Relaxed structures from a DFT study of Ru on B's site in Al7BN8 (Cm)

They can include metastable forms and reference structures, such as a clean host or a free molecule. Learned potentials proposed many of the starting structures, and made any amorphous part.

A periodic cell (Al105B14N120Ru, charge +1), relaxed in r2SCAN:
240
Lattice="9.7746 -9.1373 5.2844 -9.7746 -9.1373 -5.2844 4.8652 -9.1373 -10.5552" pbc="T T T"
N -1.746 -19.957 -13.24
Al -4.871 -16.712 -13.152
N -1.747 -16.593 -13.24
Al 0.057 -22.88 -13.135
Al 0.057 -13.67 -13.134
N 0.825 -21.356 -12.275
Ru -2.176 -18.275 -12.31
N 0.511 -18.275 -12.27
N -4.245 -15.222 -12.275
N 0.825 -15.194 -12.275
Al -2.416 -15.111 -12.255
N 2.971 -21.33 -10.671
N 2.971 -15.22 -10.671
N -1.921 -12.178 -10.681
Al -4.915 -15.229 -10.557
Al -0.022 -12.176 -10.553
Al 4.857 -9.138 -10.551
N 3.116 -24.368 -10.529
Al 0.116 -21.33 -10.524
Al 4.866 -21.323 -10.55
Al 0.053 -18.275 -10.457
N 3.084 -18.275 -10.533
N -1.769 -15.235 -10.534
Al 0.116 -15.22 -10.524
Al 4.866 -15.227 -10.549
N 3.116 -12.182 -10.529
N -1.836 -18.275 -10.366
N 5.483 -25.908 -9.636
Al 2.474 -22.881 -9.638
N 5.486 -22.82 -9.631
N 0.626 -19.801 -9.612
Al 2.501 -19.783 -9.626
N 5.469 -19.819 -9.631
Al 2.501 -16.767 -9.626
N -4.296 -16.723 -9.625
N 0.627 -16.749 -9.612
N 5.469 -16.73 -9.631
N -4.279 -13.736 -9.643
Al -2.4 -13.724 -9.637
N 0.593 -13.673 -9.63
Al 2.475 -13.669 -9.638
N 5.486 -13.73 -9.631
N 0.592 -10.683 -9.634
Al 2.466 -10.692 -9.646
N 5.484 -10.642 -9.635
Al -2.428 -16.661 -9.547
Al 4.935 -22.844 -7.856
Al -4.821 -13.7 -7.865
Al 4.935 -13.706 -7.856
Al -4.816 -10.674 -7.867
Al 4.904 -10.7 -7.868
Al 0.061 -10.647 -7.856
N 3.023 -22.968 -7.797
N 7.915 -22.661 -7.8
N 7.906 -19.912 -7.797
Al 0.071 -19.819 -7.834
Al 4.944 -19.783 -7.848
Al 9.825 -19.802 -7.849
N 3.03 -19.674 -7.787
N 3.03 -16.877 -7.787
Al 4.944 -16.767 -7.847
Al 0.072 -16.732 -7.833
Al 9.825 -16.749 -7.849
N -1.849 -16.608 -7.751
N 7.906 -16.639 -7.797
N 7.915 -13.889 -7.8
N -1.854 -13.834 -7.796
Al 0.062 -13.716 -7.849
N 3.023 -13.582 -7.796
N -6.734 -10.79 -7.805
N 3.007 -10.795 -7.801
N -1.855 -10.535 -7.802
N 3.007 -7.48 -7.801
N 0.653 -21.33 -6.98
Al 2.492 -21.323 -6.972
N 5.695 -21.316 -7.012
B 7.327 -21.294 -6.999
N 10.419 -21.308 -6.982
N 0.812 -18.276 -7.008
B 2.446 -18.275 -6.987
N 5.531 -18.275 -6.987
Al 7.369 -18.275 -6.974
N 10.58 -18.275 -7.004
B 7.327 -15.256 -6.999
N -4.071 -15.229 -7.009
B -2.438 -15.224 -6.972
N 0.653 -15.221 -6.979
Al 2.492 -15.227 -6.972
N 5.695 -15.234 -7.012
N 10.418 -15.242 -6.983
Al 7.358 -12.302 -6.971
B -7.318 -12.203 -7.021
N -4.227 -12.189 -7.009
Al -2.388 -12.184 -6.987
N 0.807 -12.182 -7.011
B 2.432 -12.183 -6.996
N 5.529 -12.19 -6.991
N -4.068 -9.137 -7.027
B -2.434 -9.137 -7.009
N 0.652 -9.138 -6.993
Al 2.491 -9.138 -6.978
N 5.536 -9.137 -7.002
N 2.971 -18.275 -5.393
N 12.737 -18.275 -5.385
N -1.914 -15.225 -5.383
N 7.853 -15.234 -5.396
N -6.782 -12.215 -5.444
N 2.963 -12.177 -5.399
N -1.897 -9.137 -5.413
N 2.963 -6.097 -5.399
N 3.132 -21.324 -5.25
Al 5.007 -21.32 -5.253
Al 4.871 -18.275 -5.273
N 8.009 -18.275 -5.252
Al -0.013 -15.227 -5.266
Al 5.007 -15.229 -5.253
Al 9.752 -15.236 -5.27
Al -4.881 -12.193 -5.297
N -1.751 -12.193 -5.261
Al 0.122 -12.189 -5.255
Al 4.859 -12.184 -5.272
N 8.005 -12.178 -5.25
N -6.634 -9.138 -5.253
Al -4.744 -9.138 -5.272
Al -0.004 -9.138 -5.28
Al 0.122 -6.087 -5.255
Al 0.122 -18.275 -5.246
Al 9.882 -18.275 -5.25
N 3.132 -15.226 -5.25
N 3.094 -9.137 -5.238
Al 4.957 -9.137 -5.213
Al -7.291 -10.685 -4.47
Al -7.291 -7.591 -4.47
N 0.609 -19.825 -4.352
Al 2.49 -19.832 -4.365
N 5.492 -19.772 -4.358
Al 7.371 -19.763 -4.361
Al -2.395 -16.784 -4.355
N 5.492 -16.777 -4.358
Al 7.371 -16.788 -4.36
N 0.609 -16.726 -4.352
Al 2.49 -16.717 -4.365
N 10.367 -16.729 -4.35
Al 12.241 -16.72 -4.362
N -4.279 -13.68 -4.355
Al -2.394 -13.673 -4.36
N 0.608 -13.731 -4.353
Al 2.486 -13.735 -4.368
N 5.495 -13.676 -4.358
Al 7.374 -13.689 -4.353
N -4.237 -10.689 -4.397
Al -2.365 -10.691 -4.394
Al 2.467 -10.632 -4.354
N -4.238 -7.587 -4.397
Al -2.366 -7.584 -4.394
Al 2.467 -7.643 -4.355
N 0.608 -4.545 -4.353
Al 2.486 -4.54 -4.368
N 10.367 -13.739 -4.346
Al 7.346 -10.752 -4.263
N 5.478 -10.69 -4.34
N 0.587 -10.638 -4.348
N 0.587 -7.637 -4.348
Al 0.074 -16.764 -2.575
Al 9.836 -16.766 -2.571
Al 4.959 -16.737 -2.582
Al 0.072 -13.694 -2.578
Al 4.954 -13.711 -2.58
Al 9.836 -13.697 -2.565
Al -4.708 -10.732 -2.625
Al 0.051 -10.668 -2.57
Al 4.936 -10.65 -2.558
Al 0.051 -7.607 -2.571
Al 4.936 -7.624 -2.558
Al -4.708 -7.543 -2.625
Al 0.072 -4.582 -2.578
N -1.842 -16.879 -2.514
N 7.92 -16.878 -2.518
N 3.04 -16.622 -2.52
N 3.035 -13.82 -2.53
N -1.843 -13.582 -2.516
N 7.92 -13.578 -2.512
N -1.885 -10.779 -2.518
N 7.925 -10.804 -2.467
N 3.024 -10.531 -2.515
N 3.025 -7.744 -2.516
N -1.885 -7.496 -2.518
N -1.843 -4.693 -2.516
N 3.035 -4.455 -2.53
N 0.666 -18.275 -1.707
Al 2.507 -18.275 -1.715
Al -2.382 -15.235 -1.701
N 0.824 -15.225 -1.736
B 2.457 -15.21 -1.737
N 5.547 -15.223 -1.725
Al 7.386 -15.229 -1.703
N 10.582 -15.231 -1.727
B 12.206 -15.229 -1.712
B -2.422 -12.211 -1.704
N 0.648 -12.178 -1.714
Al 2.491 -12.178 -1.703
N 5.703 -12.183 -1.725
B 7.337 -12.188 -1.688
Al -2.422 -9.137 -1.699
N 0.804 -9.137 -1.731
B 2.44 -9.138 -1.713
N 5.539 -9.137 -1.708
Al 7.381 -9.138 -1.676
B -2.422 -6.064 -1.703
N 0.649 -6.097 -1.713
Al 2.491 -6.097 -1.703
N 0.824 -3.05 -1.736
Al -2.382 -3.04 -1.701
N 2.993 -15.198 -0.159
N 7.861 -12.188 -0.099
N 2.975 -9.138 -0.12
Al 0.121 -15.22 0.017
Al 4.894 -15.22 -0.013
N 8.023 -15.219 0.023
N 3.133 -12.172 0.021
Al 5.011 -12.18 0.03
Al 9.762 -12.186 0.018
Al 0.114 -9.138 0.023
Al 4.876 -9.138 0.011
N 8.02 -9.138 0.043
N 3.133 -6.104 0.021
Al 5.011 -6.096 0.03
Al 0.121 -3.055 0.017
Al 2.501 -13.659 0.907
N 5.496 -13.733 0.929
Al 7.38 -13.739 0.925
Al 2.489 -10.685 0.914
N 5.498 -10.634 0.929
Al 7.38 -10.628 0.929
Al 2.489 -7.59 0.914
N 5.498 -7.641 0.929
Al 2.501 -4.617 0.906
Al 9.849 -10.649 2.709
N 7.932 -10.533 2.77
B 7.345 -9.138 3.569

A periodic cell (Al105B14N120Ru, charge +3, atomic moments summing to 1.7 μB), relaxed in r2SCAN:
240
Lattice="9.7746 -9.1373 5.2844 -9.7746 -9.1373 -5.2844 4.8652 -9.1373 -10.5552" pbc="T T T"
N -1.773 -19.872 -13.191
Al -4.895 -16.662 -13.182
N -1.773 -16.677 -13.191
Al 0.066 -22.891 -13.139
Al 0.066 -13.658 -13.139
N 0.817 -21.364 -12.269
Ru -2.234 -18.275 -12.296
N 0.538 -18.275 -12.265
N -4.235 -15.226 -12.273
N 0.817 -15.185 -12.269
Al -2.416 -15.075 -12.229
N 2.967 -21.332 -10.669
N 2.967 -15.216 -10.669
N -1.918 -12.177 -10.682
Al -4.918 -15.222 -10.551
Al -0.02 -12.17 -10.552
N 3.122 -24.374 -10.524
Al 0.129 -21.343 -10.514
Al 4.867 -21.323 -10.549
N -1.84 -18.274 -10.452
Al 0.124 -18.274 -10.458
N 3.084 -18.274 -10.525
N -1.759 -15.228 -10.529
Al 0.129 -15.205 -10.514
Al 4.867 -15.226 -10.549
N 3.122 -12.174 -10.524
Al 2.457 -10.686 -9.653
N 5.495 -25.912 -9.632
Al 2.478 -22.888 -9.633
N 5.489 -22.821 -9.628
N 0.621 -19.803 -9.607
Al 2.513 -19.787 -9.617
N 5.468 -19.822 -9.63
Al 2.513 -16.762 -9.617
N -4.277 -16.726 -9.629
N 0.621 -16.746 -9.607
N 5.468 -16.727 -9.63
N -4.274 -13.739 -9.643
Al -2.396 -13.708 -9.627
N 0.597 -13.664 -9.623
Al 2.479 -13.661 -9.633
N 5.488 -13.727 -9.628
N 0.591 -10.679 -9.629
N 5.495 -10.637 -9.632
Al -2.421 -16.619 -9.523
Al 4.938 -22.832 -7.856
Al -4.821 -13.699 -7.864
Al 4.938 -13.717 -7.856
Al -4.815 -10.676 -7.87
Al 4.88 -10.75 -7.897
Al 0.053 -10.647 -7.854
N 3.03 -22.976 -7.79
N 7.924 -22.67 -7.808
N 7.907 -19.915 -7.797
Al 0.083 -19.817 -7.819
Al 4.946 -19.781 -7.846
Al 9.828 -19.799 -7.849
N 3.032 -19.676 -7.783
N 3.032 -16.874 -7.783
Al 4.947 -16.768 -7.845
Al 9.828 -16.751 -7.849
Al 0.083 -16.733 -7.819
N -1.838 -16.618 -7.751
N 7.907 -16.634 -7.797
N 7.924 -13.879 -7.808
N -1.851 -13.835 -7.793
Al 0.066 -13.711 -7.843
N 3.03 -13.574 -7.79
N -6.733 -10.793 -7.804
N 3.012 -10.783 -7.799
N -1.858 -10.534 -7.801
N 3.012 -7.492 -7.799
N 0.657 -21.332 -6.977
Al 2.495 -21.325 -6.967
N 5.7 -21.317 -7.009
B 7.327 -21.282 -6.993
N 10.421 -21.304 -6.979
N 0.819 -18.275 -7.003
B 2.451 -18.274 -6.98
N 5.533 -18.274 -6.987
Al 7.37 -18.275 -6.974
N 10.583 -18.274 -7.003
B 7.327 -15.267 -6.993
N -4.067 -15.228 -7.012
B -2.437 -15.214 -6.965
N 0.657 -15.217 -6.978
Al 2.495 -15.225 -6.967
N 5.7 -15.232 -7.008
N 10.422 -15.245 -6.979
B -7.318 -12.201 -7.03
N -4.228 -12.188 -7.008
Al -2.389 -12.182 -6.986
N 0.813 -12.177 -7.007
B 2.43 -12.19 -6.986
N 5.54 -12.185 -6.988
N -4.07 -9.137 -7.03
B -2.439 -9.137 -7.013
N 0.643 -9.137 -6.989
Al 2.47 -9.137 -6.98
N 5.623 -9.137 -7.002
Al 7.36 -12.336 -6.945
N 2.973 -18.274 -5.392
N 12.739 -18.274 -5.383
N -1.911 -15.227 -5.386
N 7.856 -15.234 -5.398
N -6.777 -12.218 -5.434
N 2.967 -12.173 -5.396
N -1.913 -9.137 -5.409
N 2.967 -6.1 -5.396
Al 4.873 -18.274 -5.273
N 8.009 -18.274 -5.253
Al 9.879 -18.274 -5.251
Al 14.625 -18.274 -5.276
Al -0.009 -15.227 -5.264
Al 9.755 -15.241 -5.268
Al -4.876 -12.205 -5.299
N -1.754 -12.194 -5.26
Al 0.119 -12.188 -5.253
Al 4.856 -12.189 -5.266
N -6.628 -9.137 -5.262
Al -4.738 -9.137 -5.281
Al -0.018 -9.137 -5.278
Al 0.119 -6.086 -5.253
N 3.135 -21.328 -5.247
Al 5.008 -21.318 -5.25
Al 0.127 -18.274 -5.24
N 3.135 -15.221 -5.247
Al 5.008 -15.23 -5.249
N 8.016 -12.183 -5.245
N 3.101 -9.137 -5.247
Al 4.938 -9.137 -5.162
Al -7.291 -10.679 -4.515
Al -7.291 -7.595 -4.515
N 0.613 -19.825 -4.351
Al 2.493 -19.833 -4.368
N 5.493 -19.772 -4.358
Al 7.37 -19.758 -4.361
Al -2.394 -16.785 -4.353
N 5.493 -16.776 -4.358
Al 7.37 -16.79 -4.36
N 0.613 -16.724 -4.351
Al 2.493 -16.716 -4.368
Al 12.232 -16.725 -4.369
N -4.273 -13.684 -4.356
Al -2.389 -13.677 -4.359
N 0.607 -13.728 -4.351
Al 2.484 -13.737 -4.365
N 5.501 -13.672 -4.358
N -4.255 -10.691 -4.39
Al -2.365 -10.694 -4.396
Al 2.457 -10.634 -4.354
N -4.256 -7.584 -4.39
Al -2.365 -7.579 -4.396
Al 2.457 -7.639 -4.354
N 0.607 -4.546 -4.35
Al 2.483 -4.537 -4.364
N 10.366 -16.732 -4.345
Al 7.379 -13.704 -4.343
N 10.372 -13.747 -4.338
N 5.497 -10.685 -4.344
N 0.582 -10.634 -4.349
N 0.582 -7.639 -4.349
Al 7.353 -10.792 -4.239
Al 0.075 -16.764 -2.578
Al 9.828 -16.765 -2.569
Al 4.96 -16.735 -2.585
Al 0.072 -13.693 -2.577
Al 4.954 -13.712 -2.579
Al 9.84 -13.7 -2.558
Al -4.642 -10.728 -2.613
Al 0.054 -10.67 -2.57
Al 0.053 -7.604 -2.571
Al -4.641 -7.547 -2.613
Al 0.072 -4.581 -2.577
N -1.84 -16.88 -2.512
N 7.916 -16.877 -2.516
N 3.041 -16.618 -2.52
N 3.036 -13.821 -2.527
N -1.844 -13.582 -2.511
N 7.923 -13.576 -2.508
N -1.892 -10.783 -2.518
N 7.936 -10.793 -2.467
Al 4.936 -10.651 -2.548
N 3.027 -10.53 -2.523
N 3.027 -7.743 -2.523
Al 4.936 -7.622 -2.548
N -1.893 -7.49 -2.518
N -1.845 -4.691 -2.511
N 3.036 -4.453 -2.526
N 0.67 -18.274 -1.704
Al 2.509 -18.274 -1.734
Al -2.38 -15.239 -1.698
N 0.828 -15.226 -1.736
B 2.456 -15.21 -1.746
N 5.547 -15.222 -1.724
Al 7.385 -15.229 -1.701
N 10.588 -15.234 -1.722
B 12.205 -15.222 -1.702
B -2.415 -12.219 -1.701
N 0.648 -12.178 -1.712
Al 2.49 -12.178 -1.704
N 5.708 -12.182 -1.728
B 7.338 -12.196 -1.68
Al -2.388 -9.137 -1.696
N 0.801 -9.137 -1.731
B 2.439 -9.137 -1.713
N 5.542 -9.137 -1.709
Al 7.383 -9.137 -1.664
B -2.415 -6.054 -1.701
N 0.647 -6.096 -1.712
Al 2.49 -6.096 -1.704
Al -2.38 -3.035 -1.698
N 0.828 -3.048 -1.735
N 2.998 -15.193 -0.149
N 7.863 -12.184 -0.102
N 2.973 -9.137 -0.124
Al 0.122 -15.213 0.01
Al 4.899 -15.207 -0.015
N 8.021 -15.217 0.025
N 3.136 -12.168 0.017
Al 5.013 -12.175 0.03
Al 9.765 -12.185 0.021
Al 0.121 -9.137 0.028
Al 4.876 -9.137 0.013
N 8.025 -9.137 0.047
N 3.135 -6.106 0.017
Al 5.013 -6.099 0.03
Al 0.123 -3.06 0.01
N 5.501 -13.727 0.928
Al 7.385 -13.734 0.925
Al 2.502 -13.65 0.902
Al 2.49 -10.684 0.913
N 5.499 -10.632 0.929
Al 7.381 -10.626 0.932
Al 2.49 -7.59 0.914
N 5.499 -7.642 0.928
Al 2.502 -4.624 0.902
Al 9.849 -10.647 2.707
N 7.935 -10.531 2.772
B 7.345 -9.137 3.564

A periodic cell (Al105B14N120Ru, charge -3, atomic moments summing to 1.8 μB), relaxed in r2SCAN:
240
Lattice="9.7746 -9.1373 5.2844 -9.7746 -9.1373 -5.2844 4.8652 -9.1373 -10.5552" pbc="T T T"
N -1.626 -20.311 -13.383
N -1.629 -16.245 -13.379
Al -4.86 -16.715 -13.166
Al 0.025 -22.83 -13.122
Al 0.025 -13.72 -13.122
Ru -2.309 -18.28 -12.594
N 0.873 -21.341 -12.27
N 0.604 -18.275 -12.263
N -4.249 -15.207 -12.275
N 0.872 -15.209 -12.271
Al -2.407 -15.103 -12.254
N 3 -21.322 -10.667
N 3 -15.227 -10.667
N -1.919 -12.165 -10.663
N 3.115 -24.348 -10.55
Al -4.908 -15.231 -10.564
Al -0.022 -12.184 -10.559
N 3.115 -12.201 -10.551
Al 0.114 -21.312 -10.539
Al -0.038 -18.275 -10.499
N 3.127 -18.274 -10.533
N -1.769 -15.213 -10.514
Al 0.114 -15.237 -10.54
N -1.81 -18.274 -10.128
N 5.437 -25.9 -9.672
Al 2.482 -10.712 -9.654
N 5.437 -10.65 -9.672
Al 2.483 -22.866 -9.648
N 5.495 -22.825 -9.632
N 0.641 -19.798 -9.625
Al 2.496 -19.773 -9.646
N 5.486 -19.821 -9.63
N 0.641 -16.751 -9.625
Al 2.496 -16.776 -9.645
N -4.309 -16.71 -9.616
Al -2.419 -16.688 -9.561
N 5.487 -16.729 -9.63
N -4.284 -13.725 -9.638
Al -2.402 -13.72 -9.63
N 0.6 -13.68 -9.638
Al 2.483 -13.683 -9.649
N 5.496 -13.724 -9.632
N 0.6 -10.687 -9.649
Al 4.938 -22.843 -7.859
Al 0.046 -19.819 -7.868
Al 4.94 -19.78 -7.852
Al 4.94 -16.77 -7.852
Al 0.045 -16.73 -7.868
Al -4.82 -13.684 -7.855
Al 0.056 -13.716 -7.86
Al 4.938 -13.707 -7.86
N -6.739 -10.782 -7.851
Al -4.823 -10.663 -7.862
Al 4.916 -10.696 -7.881
Al 0.103 -10.641 -7.856
N 3.022 -22.944 -7.81
N 7.888 -22.584 -7.758
N 7.911 -19.889 -7.796
Al 9.822 -19.809 -7.849
N 3.028 -19.666 -7.797
N 3.028 -16.883 -7.797
N 7.912 -16.661 -7.796
Al 9.822 -16.74 -7.849
N 7.888 -13.967 -7.758
N -1.857 -13.811 -7.789
N 3.023 -13.605 -7.811
N 2.982 -10.864 -7.819
N -1.825 -10.531 -7.803
N 2.982 -7.41 -7.818
N -1.873 -16.55 -7.715
N 0.643 -21.322 -6.987
Al 2.484 -21.316 -6.988
N 5.681 -21.3 -7.013
B 7.336 -21.3 -7.018
N 10.413 -21.325 -6.996
N 0.795 -18.274 -7.022
B 2.44 -18.274 -7.009
N 5.531 -18.275 -6.985
Al 7.372 -18.275 -6.972
N 10.575 -18.275 -7.012
B 7.336 -15.25 -7.018
N -4.081 -15.214 -6.996
B -2.434 -15.23 -6.966
N 0.644 -15.226 -6.987
Al 2.485 -15.233 -6.988
N 5.681 -15.25 -7.013
N 10.413 -15.225 -6.996
Al 7.367 -12.311 -6.97
B -7.314 -12.186 -7
N -4.232 -12.171 -6.992
Al -2.388 -12.167 -6.976
N 0.802 -12.194 -7.013
B 2.432 -12.175 -7.025
N 5.526 -12.205 -6.991
N -4.031 -9.137 -7.037
B -2.404 -9.137 -7.012
N 0.731 -9.137 -7.004
Al 2.634 -9.137 -6.981
N 5.17 -9.137 -7.014
N -6.82 -12.17 -5.499
N 2.966 -18.274 -5.412
N 12.722 -18.274 -5.397
N -1.922 -15.205 -5.359
N 7.856 -15.247 -5.378
N 2.965 -12.183 -5.4
N -6.581 -9.137 -5.361
N -1.835 -9.137 -5.429
N 2.966 -6.091 -5.4
N 3.128 -21.318 -5.266
Al 5.008 -21.316 -5.256
Al 0.108 -18.274 -5.265
Al 4.87 -18.275 -5.271
Al 9.891 -18.275 -5.252
Al 14.626 -18.275 -5.274
Al -0.022 -15.22 -5.273
N 3.128 -15.231 -5.266
Al 5.008 -15.233 -5.257
Al 9.753 -15.228 -5.274
N -1.737 -12.188 -5.257
Al 0.131 -12.19 -5.258
Al 4.866 -12.18 -5.28
Al -4.929 -12.133 -5.267
Al -4.726 -9.137 -5.272
Al 0.055 -9.137 -5.294
Al 0.131 -6.084 -5.258
N 8.013 -18.275 -5.249
N 8.006 -12.199 -5.23
N 3.067 -9.137 -5.181
Al 4.958 -9.137 -5.222
N 0.596 -19.822 -4.37
Al 2.48 -19.83 -4.382
N 5.498 -19.769 -4.356
Al 7.382 -19.762 -4.352
Al -2.4 -16.776 -4.363
N 5.497 -16.78 -4.357
Al 7.382 -16.788 -4.352
N 0.596 -16.727 -4.37
Al 2.48 -16.718 -4.381
N 10.375 -16.725 -4.365
Al 12.257 -16.7 -4.369
N 0.619 -13.733 -4.36
Al 2.498 -13.735 -4.377
N 5.49 -13.687 -4.354
N 10.375 -13.732 -4.353
Al -2.416 -13.646 -4.353
N -4.179 -10.665 -4.401
Al -2.336 -10.673 -4.387
N -4.179 -7.609 -4.401
Al -2.336 -7.602 -4.386
N 0.619 -4.541 -4.36
Al 2.498 -4.539 -4.376
N -4.304 -13.654 -4.349
Al 7.372 -13.693 -4.346
N 5.466 -10.702 -4.332
Al 7.356 -10.724 -4.277
N 0.604 -10.648 -4.345
Al 2.481 -10.639 -4.342
Al -7.298 -10.544 -4.335
Al -7.297 -7.73 -4.336
N 0.604 -7.627 -4.345
Al 2.481 -7.634 -4.342
Al 0.067 -16.762 -2.585
Al 9.878 -16.771 -2.572
Al 4.952 -16.747 -2.577
N 3.035 -16.629 -2.566
Al 0.076 -13.693 -2.587
Al 4.955 -13.726 -2.571
Al 9.83 -13.696 -2.575
Al -4.755 -10.704 -2.629
Al 0.072 -10.671 -2.568
Al 4.947 -10.658 -2.559
Al -4.756 -7.572 -2.629
Al 0.073 -7.604 -2.568
Al 4.947 -7.615 -2.559
Al 0.076 -4.582 -2.587
N -1.853 -16.876 -2.522
N 7.949 -16.88 -2.518
N 3.042 -13.811 -2.546
N -1.832 -13.579 -2.527
N 7.918 -13.601 -2.504
N -1.833 -10.773 -2.519
N 3.034 -10.539 -2.494
N 3.034 -7.736 -2.493
N -1.832 -7.501 -2.519
N -1.832 -4.696 -2.527
N 3.041 -4.463 -2.546
N 7.902 -10.862 -2.431
N 0.811 -15.225 -1.764
N 0.81 -3.05 -1.764
N 0.653 -18.275 -1.73
Al 2.501 -18.274 -1.744
Al -2.386 -15.218 -1.713
B 2.461 -15.226 -1.716
N 5.543 -15.239 -1.709
Al 7.386 -15.244 -1.691
N 10.576 -15.217 -1.729
B 12.206 -15.236 -1.74
B -2.416 -12.198 -1.7
N 0.665 -12.186 -1.712
Al 2.506 -12.193 -1.693
N 5.693 -12.197 -1.712
B 7.34 -12.181 -1.682
Al -2.405 -9.137 -1.7
N 0.829 -9.137 -1.729
B 2.455 -9.137 -1.705
N 5.542 -9.137 -1.709
Al 7.385 -9.137 -1.713
B -2.415 -6.077 -1.701
N 0.666 -6.089 -1.712
Al 2.506 -6.081 -1.693
Al -2.386 -3.056 -1.713
N 2.956 -15.242 -0.214
N 7.853 -12.206 -0.074
N 2.986 -9.138 -0.111
Al 4.847 -15.278 0.017
Al 0.138 -15.222 0.001
N 8.038 -15.224 0.028
Al 0.02 -12.192 0.01
N 3.127 -12.199 0.04
Al 5.001 -12.204 0.038
Al 9.753 -12.192 0.011
Al 0.135 -9.138 0.024
Al 4.884 -9.137 0.008
N 8.005 -9.137 0.032
Al 0.021 -6.083 0.01
N 3.127 -6.076 0.04
Al 5.001 -6.071 0.038
Al 0.138 -3.053 0.001
N 5.471 -13.758 0.935
Al 7.359 -13.765 0.932
Al 2.515 -13.729 0.925
Al 2.501 -10.697 0.922
N 5.492 -10.642 0.925
Al 7.374 -10.635 0.921
Al 2.502 -7.579 0.921
N 5.492 -7.633 0.925
Al 2.515 -4.545 0.925
Al 9.842 -10.65 2.699
N 7.921 -10.536 2.762
B 7.339 -9.137 3.571
